Relaxed surfaces of TiNiNa2O4 (C2/c)

Miller indices refer to the conventional cell with roughly a = 11.2 Å, b = 6.0 Å, c = 5.2 Å, beta = 108.0°. A slab's termination, or an adsorbate's site, needn't be the most stable one. Unless it was free, the lattice is the bulk crystal's, which may come from another functional.

A (20-1) slab (24 Na, 12 Ni, 48 O and 12 Ti atoms), relaxed in r2SCAN+U:
96
Lattice="7.0243 0 0 -1.8218 10.9137 0 0 0 26.1094" pbc="T T F"
Na 2.651 1.276 7.375
O 1.429 3.368 7.412
Na 3.809 4.015 7.433
Na 5.252 6.732 7.375
O 4.03 8.824 7.412
Na -0.614 9.472 7.433
O 0.314 0.767 7.537
O 2.915 6.224 7.537
O 4.926 1.921 7.625
O 0.503 7.378 7.625
Ni 1.031 5.359 7.698
Ni 3.632 10.815 7.698
Ti -0.228 2.529 7.8
O 6.074 4.542 7.839
Ti 2.374 7.986 7.8
O 1.651 9.999 7.839
O -0.261 2.671 9.65
Na 2.015 3.239 9.739
O 0.905 5.334 9.731
O 2.34 8.128 9.65
Na 4.616 8.696 9.739
O 3.506 10.791 9.731
Na 0.586 0.493 9.841
O 2.867 1.076 9.844
Ni 4.796 1.907 9.76
Ti 6.079 4.773 9.751
Na 3.187 5.95 9.841
O 5.469 6.533 9.844
Ni 0.373 7.364 9.76
Ti 1.656 10.23 9.751
O 4.235 3.921 9.967
O -0.188 9.378 9.967
O 6.037 4.571 11.768
O 1.614 10.028 11.768
O 4.789 1.982 11.876
Na 0.078 2.502 11.929
O 0.366 7.439 11.876
Na 2.68 7.959 11.929
Ni 2.867 1.132 11.971
O 2.338 3.161 12.044
Ti 4.157 3.767 11.98
Na 1.26 5.259 12
Ni 5.468 6.588 11.971
O 4.939 8.618 12.044
Ti -0.266 9.224 11.98
Na 3.861 10.716 12
O 0.927 0.313 12.166
O 3.528 5.77 12.166
O 4.211 3.935 13.944
O -0.212 9.391 13.944
Ti 0.981 0.481 14.13
O 2.8 1.087 14.065
Ni 2.271 3.116 14.138
Na -0.545 4.445 14.109
Ti 3.582 5.938 14.13
O 5.401 6.544 14.065
Ni 4.872 8.573 14.138
Na 2.056 9.902 14.109
Na 5.059 1.746 14.181
O 0.349 2.265 14.233
Na 0.636 7.203 14.181
O 2.95 7.722 14.233
O 1.702 5.134 14.341
O 4.303 10.59 14.341
O 0.903 0.326 16.142
O 3.504 5.783 16.142
Ni 0.342 2.341 16.35
O 2.27 3.171 16.266
Na 4.552 3.755 16.269
Ni 2.943 7.798 16.35
O 4.872 8.628 16.266
Na 0.129 9.211 16.269
Na 3.123 1.008 16.371
O -0.19 4.37 16.379
Ti 1.66 4.932 16.359
Na 5.724 6.465 16.371
O 2.411 9.827 16.379
Ti 4.262 10.389 16.359
O 5.399 1.577 16.459
O 0.976 7.034 16.459
Ti 5.365 1.719 18.31
O 1.665 5.163 18.27
Ti 0.942 7.176 18.31
O 4.266 10.619 18.27
Ni -0.316 4.346 18.411
Ni 2.285 9.803 18.411
O 0.212 2.326 18.485
O 2.813 7.783 18.485
O 4.824 3.48 18.573
O 0.401 8.937 18.573
Na 1.329 0.233 18.676
O 3.709 0.88 18.697
Na 2.487 2.972 18.734
Na 3.93 5.69 18.676
O -0.714 6.337 18.697
Na 5.088 8.429 18.734

A (221) slab (40 Na, 20 Ni, 80 O and 20 Ti atoms), relaxed in r2SCAN+U:
160
Lattice="6.3707 0 0 0.0459 24.0055 0 0 0 23.9643" pbc="T T F"
Na 6.088 7.521 7.344
Na 6.122 10.554 7.345
Na 6.111 19.524 7.344
Na 6.145 22.557 7.345
O 1.528 9.057 7.428
O 1.551 21.06 7.428
O 1.532 0.208 7.479
Na 5.997 1.595 7.45
Na 5.996 4.511 7.495
O 1.502 5.878 7.483
O 1.555 12.211 7.479
Na 6.02 13.597 7.45
Na 6.019 16.514 7.495
O 1.525 17.881 7.483
O 1.566 3.034 7.562
O 4.133 3.041 7.617
O 1.588 15.037 7.562
O 4.156 15.043 7.617
O 4.188 5.951 7.662
Ni 2.778 7.554 7.664
Ni 2.796 10.53 7.705
O 4.211 17.954 7.662
Ni 2.801 19.556 7.664
Ni 2.819 22.532 7.705
O 4.203 0.152 7.826
Ti 2.764 1.544 7.831
Ti 2.825 4.625 7.835
O 4.322 9.046 7.817
O 4.226 12.155 7.826
Ti 2.787 13.546 7.831
Ti 2.848 16.628 7.835
O 4.345 21.048 7.817
O 2.844 1.507 9.681
O 2.843 4.564 9.67
O 2.94 7.625 9.722
Ti 4.286 8.962 9.667
Na 1.12 9.093 9.703
O 2.867 13.509 9.681
O 2.866 16.567 9.67
O 2.963 19.628 9.722
Ti 4.309 20.964 9.667
Na 1.143 21.096 9.703
Ti 4.417 0.012 9.845
Na 1.02 3.021 9.845
Ni 4.309 3.058 9.79
Na 1.068 6.147 9.752
Ni 4.329 6.075 9.792
O 3.02 10.547 9.755
O 5.667 10.578 9.837
Ti 4.44 12.015 9.845
Na 1.043 15.024 9.845
Ni 4.332 15.061 9.79
Na 1.091 18.15 9.752
Ni 4.352 18.078 9.792
O 3.043 22.55 9.755
O 5.69 22.581 9.837
O 5.652 1.477 9.871
Na 1.125 11.988 9.86
O 5.675 13.48 9.871
Na 1.148 23.991 9.86
O 5.726 4.557 9.988
O 5.701 7.651 9.954
O 5.749 16.56 9.988
O 5.724 19.654 9.954
O 4.286 0.082 11.764
O 4.379 8.981 11.816
O 4.309 12.084 11.764
O 4.401 20.984 11.816
O 4.347 3.163 11.889
Ti 5.69 4.525 11.908
O 4.425 6.071 11.921
O 4.37 15.166 11.889
Ti 5.713 16.527 11.908
O 4.448 18.074 11.921
Na 2.546 1.644 11.966
Ni 5.723 1.588 11.976
Na 2.54 4.632 11.96
O 0.676 6.086 12.043
Na 2.562 7.525 12.004
Na 2.556 10.513 11.999
Ni 5.75 10.569 11.989
Na 2.569 13.647 11.966
Ni 5.745 13.59 11.976
Na 2.563 16.634 11.96
O 0.699 18.088 12.043
Na 2.585 19.528 12.004
Na 2.579 22.515 11.999
Ni 5.773 22.572 11.989
O 0.723 3.175 12.148
Ti 5.782 7.632 12.057
O 0.755 8.993 12.076
O 0.746 15.178 12.148
Ti 5.805 19.635 12.057
O 0.778 20.996 12.076
O 0.793 0.072 12.2
O 0.816 12.075 12.2
O 5.771 4.505 14.01
O 5.746 7.6 13.977
O 5.794 16.508 14.01
O 5.769 19.602 13.977
Ti 0.662 0.141 14.12
Na 3.977 0.168 14.104
O 5.806 1.579 14.127
Na 4.082 9.136 14.119
O 5.82 10.679 14.093
Ti 0.685 12.144 14.12
Na 4 12.171 14.104
O 5.828 13.581 14.127
Na 4.105 21.138 14.119
O 5.843 22.682 14.093
O 2.082 1.609 14.21
O 2.162 4.531 14.243
Na 4.034 6.01 14.212
Ni 0.773 6.082 14.173
Ni 0.792 9.098 14.175
O 2.105 13.612 14.21
O 2.185 16.534 14.243
Na 4.057 18.012 14.212
Ni 0.796 18.084 14.173
Ni 0.815 21.101 14.175
Na 3.981 3.063 14.261
Ti 0.816 3.195 14.297
O 2.259 7.593 14.294
O 2.258 10.65 14.284
Na 4.004 15.066 14.261
Ti 0.839 15.198 14.297
O 2.282 19.595 14.294
O 2.281 22.653 14.284
O 0.876 0.002 16.138
O 0.779 3.111 16.147
Ti 2.277 7.531 16.129
Ti 2.338 10.613 16.133
O 0.899 12.004 16.138
O 0.802 15.114 16.147
Ti 2.3 19.534 16.129
Ti 2.361 22.616 16.133
Ni 2.306 1.627 16.259
Ni 2.324 4.603 16.3
O 0.914 6.205 16.303
O 0.969 9.116 16.347
Ni 2.329 13.63 16.259
Ni 2.347 16.606 16.3
O 0.937 18.208 16.303
O 0.992 21.119 16.347
O 3.536 9.122 16.403
O 3.559 21.125 16.403
O 3.574 3.099 16.536
O 3.6 6.278 16.481
Na 5.476 7.645 16.47
Na 5.475 10.562 16.514
O 3.57 11.948 16.485
O 3.597 15.102 16.536
O 3.623 18.281 16.481
Na 5.499 19.648 16.47
Na 5.498 22.564 16.514
O 3.593 23.951 16.485
Na 5.351 1.602 16.62
Na 5.385 4.636 16.621
Na 5.374 13.605 16.62
Na 5.408 16.638 16.621

A (111) slab (32 Na, 16 Ni, 64 O and 16 Ti atoms), relaxed in r2SCAN+U:
128
Lattice="6.3707 0 0 2.891 15.6633 0 0 0 27.814" pbc="T T F"
O 5.692 6.035 7.407
O 7.137 13.867 7.407
Na 1.018 4.531 7.482
Na 2.463 12.363 7.482
Ni 4.434 4.594 7.809
Ni 5.88 12.426 7.809
O 3.006 3.215 7.94
O 4.451 11.046 7.94
O 5.698 3.142 8.159
O 7.143 10.973 8.159
Na 1.103 1.792 8.396
Na 2.549 9.623 8.396
Ti 4.247 1.955 8.709
Ti 5.692 9.787 8.709
O 2.995 0.473 8.822
O 4.441 8.305 8.822
O 5.577 0.459 8.909
O 7.023 8.29 8.909
Ti 5.716 6.783 9.045
Ti 7.162 14.614 9.045
Na 2.537 6.931 9.273
Na 3.982 14.762 9.273
O 4.321 5.463 9.599
O 5.767 13.295 9.598
O 7.119 5.537 9.801
O 8.565 13.369 9.801
Na 2.504 4.04 10.099
Na 3.949 11.872 10.099
Ni 5.774 3.979 10.159
Ni 7.22 11.811 10.159
O 4.267 2.481 10.448
O 5.713 10.313 10.448
O 0.804 2.549 10.745
O 2.25 10.381 10.745
Ni 5.731 1.041 10.992
Ni 7.177 8.873 10.992
Na 2.519 0.987 11.062
Na 3.965 8.818 11.062
O 5.785 7.326 11.285
O 7.23 15.157 11.285
O 2.176 7.404 11.505
O 3.622 15.236 11.505
Na 3.973 5.985 11.856
Ti 7.16 6.123 11.851
Na 5.418 13.817 11.856
Ti 8.605 13.955 11.851
O 5.842 4.551 12.158
O 7.287 12.383 12.158
O 2.097 4.6 12.286
O 3.542 12.431 12.286
Ti 0.766 3.08 12.587
Na 3.971 3.189 12.626
Ti 2.211 10.912 12.587
Na 5.417 11.021 12.626
O 5.788 1.754 12.952
O 7.233 9.585 12.952
O 2.179 1.838 13.214
O 3.624 9.67 13.214
Ni 0.789 0.263 13.508
Na 3.977 0.309 13.456
Ni 2.234 8.095 13.508
Na 5.423 8.14 13.456
O 7.146 6.592 13.704
O 8.591 14.423 13.704
O 3.669 6.702 14.11
O 5.115 14.534 14.11
Ni 2.21 5.199 14.306
Ni 3.656 13.031 14.306
Na 5.392 5.154 14.358
Na 6.838 12.985 14.358
O 0.82 3.624 14.6
O 2.266 11.456 14.6
O 3.582 3.709 14.862
O 5.027 11.54 14.862
Na 5.398 2.273 15.188
Ti 2.233 2.382 15.227
Na 6.844 10.105 15.188
Ti 3.679 10.214 15.227
O 0.902 0.863 15.528
O 2.348 8.695 15.528
O 3.528 0.911 15.656
O 4.973 8.743 15.656
Ti 3.655 7.171 15.963
Na 6.842 7.309 15.958
Ti 5.101 15.002 15.963
Na 8.288 15.141 15.958
O 2.268 5.89 16.309
O 3.713 13.722 16.309
O 5.031 5.968 16.529
O 6.476 13.8 16.529
Ni 3.638 4.421 16.822
Na 6.85 4.476 16.752
Ni 5.084 12.253 16.822
Na 8.296 12.307 16.752
O 2.195 2.913 17.069
O 3.64 10.745 17.069
O 5.102 2.981 17.366
O 6.548 10.813 17.366
Na 0.495 1.422 17.715
Ni 3.595 1.483 17.655
Na 1.941 9.254 17.715
Ni 5.041 9.315 17.655
O 3.696 7.757 18.013
O 5.142 15.589 18.013
O 5.048 0 18.216
O 6.494 7.831 18.216
Na 1.908 6.363 18.541
Na 3.353 14.195 18.541
Ti 5.099 6.511 18.769
Ti 6.544 14.343 18.769
O 3.792 5.004 18.905
O 5.238 12.835 18.905
O 6.374 4.989 18.992
O 7.82 12.821 18.992
Ti 5.123 3.507 19.105
Ti 6.568 11.339 19.105
Na 1.896 3.671 19.418
Na 3.341 11.502 19.418
O 3.672 2.321 19.655
O 5.117 10.152 19.655
O 6.364 2.248 19.874
O 7.809 10.079 19.874
Ni 4.935 0.868 20.005
Ni 6.381 8.7 20.005
Na 1.981 0.931 20.332
Na 3.427 8.763 20.332
O 5.123 7.259 20.407
O 6.569 15.091 20.407
